Relaxed structures: Y2PF3

One point defect at a time was put into Y2PF3: F vacancy (site 1 of 2); P vacancy. The perfect cell has 24 atoms. Its lattice was held, and the atoms relaxed.

A neutral F vacancy (site 1 of 2) in Y2PF3 (Cmmm), 24-atom cell, spin-polarized, relaxed in r2SCAN (VASP):
{"group": "C2/m", "cell": {"a": 15.866, "b": 8.386, "c": 11.711, "beta": 132.64}, "sites": [["F", "2a", 0, 0, 0], ["F", "2c", 0, 0, 0.5], ["F", "2d", 0, 0.5, 0.5], ["F", "4i", 0.2436, 0, 0.4947], ["F", "4i", 0.2441, 0.5, 0.7455], ["F", "4i", 0.2457, 0, 0.0009], ["F", "4i", 0.2459, 0.5, 0.2359], ["P", "8j", 0.0004, 0.2545, 0.7649], ["Y", "4i", 0.1083, 0, 0.7526], ["Y", "4i", 0.1085, 0.5, 0.7508], ["Y", "4i", 0.1144, 0, 0.2445], ["Y", "4i", 0.1246, 0.5, 0.2655]]}

A neutral F vacancy (site 1 of 2) in Y2PF3 (Cmmm), 24-atom cell, spin-polarized, relaxed in PBEsol (Quantum ESPRESSO):
{"group": "C2/m", "cell": {"a": 15.779, "b": 8.316, "c": 11.65, "beta": 132.63}, "sites": [["F", "2a", 0, 0, 0], ["F", "2b", 0, 0.5, 0], ["F", "2d", 0, 0.5, 0.5], ["F", "4i", 0.244, 0, 0.2462], ["F", "4i", 0.2451, 0.5, 0.995], ["F", "4i", 0.2461, 0.5, 0.5007], ["F", "4i", 0.2463, 0, 0.7361], ["P", "8j", 0.0003, 0.2458, 0.2653], ["Y", "4i", 0.1079, 0.5, 0.2526], ["Y", "4i", 0.108, 0, 0.2508], ["Y", "4i", 0.1149, 0.5, 0.7446], ["Y", "4i", 0.1249, 0, 0.7653]]}

A neutral P vacancy in Y2PF3 (Cmmm), 24-atom cell, spin-polarized, relaxed in r2SCAN (VASP):
{"group": "Fmmm", "cell": {"a": 8.386, "b": 15.866, "c": 17.229}, "sites": [["F", "8d", 0.25, 0, 0.25], ["F", "8e", 0.25, 0.25, 0], ["F", "32p", 0.23, 0.1182, 0.1246], ["P", "4b", 0, 0, 0.5], ["P", "8c", 0, 0.25, 0.25], ["Y", "16k", 0.25, 0.1375, 0.25], ["Y", "16o", 0.243, 0.1129, 0.5]]}

A neutral P vacancy in Y2PF3 (Cmmm), 24-atom cell, spin-polarized, relaxed in PBEsol (Quantum ESPRESSO):
{"group": "Fmmm", "cell": {"a": 8.316, "b": 15.779, "c": 17.144}, "sites": [["F", "8d", 0.25, 0, 0.25], ["F", "8e", 0.25, 0.25, 0], ["F", "32p", 0.2281, 0.1174, 0.3761], ["P", "4a", 0, 0, 0], ["P", "8c", 0, 0.25, 0.25], ["Y", "16k", 0.25, 0.1374, 0.25], ["Y", "16o", 0.2425, 0.1135, 0]]}
